Relaxed structures: I41/a CaWO4(001) on Fm-3m CaO(100)

2 cells of CaWO4(001) on 5 of CaO(100), with [1-10] along [01-3]; the film is strained by +2.6% and +2.6% in the plane and −2.2% along its normal. The learned potential PET-MAD placed the film on the substrate, for up to three pairs of terminations. DFT then relaxed up to 6 Å on each side of the interface, with the rest of the substrate held and the rest of the film rigid, and the same atoms of each slab alone.

The interface (54 Ca, 96 O and 14 W atoms), relaxed in r2SCAN+rVV10:
164
Lattice="3.3892 6.7783 0 -6.7783 3.3892 0 0 0 51.2" pbc="T T F"
Ca -1.694 1.692 6.74
Ca -5.083 5.081 6.74
Ca -1.694 5.081 6.74
Ca 1.696 5.081 6.74
Ca -1.694 8.47 6.74
O -3.39 3.386 6.771
O -0.001 3.386 6.771
O -3.39 6.775 6.771
O -0.001 6.775 6.771
O 3.389 6.775 6.771
O -1.695 1.694 9.116
Ca -6.778 3.388 9.106
Ca -3.389 3.388 9.106
Ca 0.001 3.388 9.106
O -5.085 5.084 9.116
O -1.695 5.084 9.116
O 1.694 5.084 9.116
Ca -3.389 6.777 9.106
Ca 0.001 6.777 9.106
O -1.695 8.473 9.116
O 0 0 11.498
Ca -1.695 1.695 11.498
O -3.389 3.389 11.498
O 0 3.389 11.498
Ca -5.084 5.084 11.498
Ca -1.695 5.084 11.498
Ca 1.695 5.084 11.498
O -3.389 6.778 11.498
O 0 6.778 11.498
Ca -1.695 8.473 11.498
Ca 0 0 13.894
O -1.695 1.695 13.894
Ca -3.389 3.389 13.894
Ca 0 3.389 13.894
O -5.084 5.084 13.894
O -1.695 5.084 13.894
O 1.695 5.084 13.894
Ca -3.389 6.778 13.894
Ca 0 6.778 13.894
O -1.695 8.473 13.894
O 0 0 16.291
Ca -1.695 1.695 16.291
O -3.389 3.389 16.291
O 0 3.389 16.291
Ca -5.084 5.084 16.291
Ca -1.695 5.084 16.291
Ca 1.695 5.084 16.291
O -3.389 6.778 16.291
O 0 6.778 16.291
Ca -1.695 8.473 16.291
Ca 0 0 18.687
O -1.695 1.695 18.687
Ca -3.389 3.389 18.687
Ca 0 3.389 18.687
O -5.084 5.084 18.687
O -1.695 5.084 18.687
O 1.695 5.084 18.687
Ca -3.389 6.778 18.687
Ca 0 6.778 18.687
O -1.695 8.473 18.687
O -0.005 0.007 21.058
Ca -1.675 1.678 21.089
O -3.337 3.378 21.094
O -0.051 3.401 21.094
Ca -5.083 5.084 21.059
Ca -1.713 5.101 21.089
Ca 1.697 5.091 21.064
O -3.384 6.772 21.058
O 0.001 6.779 21.109
Ca -1.696 8.466 21.064
O -5.083 5.084 23.305
O 1.66 5.125 23.344
O -1.658 8.433 23.344
Ca -3.442 3.389 23.45
Ca 0.054 3.39 23.45
Ca -3.465 6.838 23.472
Ca 0.001 6.779 23.476
Ca -3.311 10.109 23.472
O -1.578 1.605 23.753
O -1.809 5.174 23.753
O -3.215 2.932 25.709
O -0.169 3.848 25.709
O -6.074 3.417 25.812
O -4.088 6.752 25.812
Ca -1.132 1.607 26.192
Ca -2.253 5.173 26.191
W -4.676 2.851 26.783
W 1.292 3.929 26.782
O 1.26 5.645 27.337
O -1.254 7.914 27.338
O 0.592 2.625 27.798
O -3.975 4.156 27.799
O -2.067 1.973 28.397
O -1.316 4.808 28.397
O -3.884 7.102 28.428
O -2.889 9.847 28.428
Ca 0.003 6.78 29.217
W -1.691 3.39 29.427
W -3.385 8.474 29.449
Ca -5.08 5.085 29.535
O -0.237 3.021 30.415
O -3.144 3.76 30.417
O 1.908 5.527 30.359
O -1.898 8.032 30.356
O -2.29 1.255 31.176
O -6.174 3.83 31.177
O -1.09 5.525 31.177
O -3.984 6.339 31.176
W -0.844 0.848 32.159
Ca -4.235 2.544 32.159
Ca 0.849 4.239 32.159
W -2.539 5.931 32.159
O -0.443 2.298 33.138
O -2.953 4.485 33.142
O 2.131 6.179 33.142
O -2.138 7.382 33.138
O -5.496 3.639 33.928
O -0.412 5.334 33.928
O -4.681 6.533 33.932
O 0.403 8.228 33.932
Ca -1.694 3.392 34.912
W -5.081 5.084 34.912
W 0.003 6.778 34.912
Ca -3.388 8.475 34.912
O 0.25 2.102 35.895
O -3.63 4.679 35.892
O 1.454 6.374 35.892
O -1.445 7.186 35.895
O -2.785 2.136 36.684
O -5.679 2.95 36.683
O -0.595 4.644 36.683
O -4.479 7.22 36.684
Ca -0.846 0.85 37.666
W -4.233 2.542 37.666
W 0.851 4.237 37.666
Ca -2.541 5.934 37.666
O 0.436 2.79 38.649
O -3.832 3.993 38.645
O 1.251 5.687 38.645
O -1.258 7.874 38.649
O -2.073 1.928 39.469
O -1.321 4.854 39.467
O -3.767 7.011 39.469
O -3.016 9.937 39.467
W -1.691 3.39 40.43
W -3.386 8.473 40.43
Ca -5.083 5.086 40.471
Ca 0.001 6.781 40.471
O -0.228 2.978 41.385
O -3.157 3.802 41.381
O 1.927 5.496 41.381
O -1.922 8.062 41.385
O -2.386 1.295 42.279
O -6.083 3.786 42.272
O -1 5.481 42.272
O -4.08 6.379 42.279
Ca -4.234 2.542 43.106
Ca 0.85 4.237 43.106
W -0.845 0.842 43.156
W -2.54 5.925 43.156
O -0.369 2.222 44.138
O -3.012 4.537 44.131
O 2.071 6.231 44.131
O -2.064 7.306 44.138

The strained slab of I41/a CaWO4(001) alone (14 Ca, 56 O and 14 W atoms), relaxed in r2SCAN+rVV10:
84
Lattice="3.3892 6.7783 0 -6.7783 3.3892 0 0 0 32" pbc="T T F"
O -2.861 2.084 6.784
O -5.598 3.022 6.788
O -0.512 4.714 6.787
O -4.552 7.165 6.785
Ca -0.832 0.852 7.82
W -4.228 2.551 7.785
W 0.858 4.245 7.785
Ca -2.527 5.936 7.82
O 0.402 2.705 8.667
O -3.765 4.089 8.667
O 1.319 5.783 8.666
O -1.294 7.789 8.666
O -2.107 1.932 9.524
O -1.252 4.859 9.525
O -3.801 7.015 9.525
O -2.947 9.943 9.525
W -1.677 3.394 10.481
Ca -5.068 5.089 10.461
Ca 0.015 6.784 10.46
W -3.372 8.477 10.481
O -0.221 3.01 11.451
O -3.131 3.775 11.454
O 1.953 5.47 11.454
O -1.916 8.094 11.451
O -2.276 1.256 12.264
O -6.16 3.832 12.265
O -1.076 5.526 12.265
O -3.971 6.34 12.264
W -0.83 0.849 13.247
Ca -4.221 2.546 13.247
Ca 0.862 4.24 13.247
W -2.525 5.932 13.247
O -0.429 2.3 14.226
O -2.939 4.486 14.23
O 2.144 6.18 14.23
O -2.124 7.383 14.226
O -5.482 3.64 15.016
O -0.398 5.335 15.016
O -4.667 6.535 15.02
O 0.417 8.229 15.02
Ca -1.68 3.393 16
W -5.067 5.085 16.001
W 0.017 6.779 16.001
Ca -3.375 8.476 16
O 0.264 2.103 16.983
O -3.616 4.681 16.981
O 1.468 6.375 16.981
O -1.431 7.187 16.983
O -2.771 2.137 17.772
O -5.665 2.951 17.771
O -0.581 4.645 17.771
O -4.466 7.221 17.772
Ca -0.832 0.851 18.754
W -4.22 2.543 18.754
W 0.864 4.238 18.754
Ca -2.527 5.935 18.754
O 0.45 2.791 19.737
O -3.819 3.994 19.733
O 1.265 5.689 19.733
O -1.245 7.875 19.737
O -2.059 1.929 20.557
O -1.307 4.855 20.556
O -3.753 7.012 20.557
O -3.002 9.938 20.556
W -1.678 3.391 21.518
W -3.372 8.475 21.518
Ca -5.07 5.087 21.56
Ca 0.014 6.782 21.56
O -0.214 2.979 22.473
O -3.143 3.803 22.47
O 1.941 5.497 22.47
O -1.908 8.063 22.473
O -2.372 1.296 23.367
O -6.07 3.788 23.36
O -0.986 5.482 23.36
O -4.066 6.38 23.367
W -0.831 0.843 24.244
Ca -4.22 2.543 24.195
Ca 0.864 4.238 24.195
W -2.526 5.926 24.244
O -0.355 2.223 25.227
O -2.999 4.538 25.219
O 2.085 6.232 25.219
O -2.05 7.307 25.227
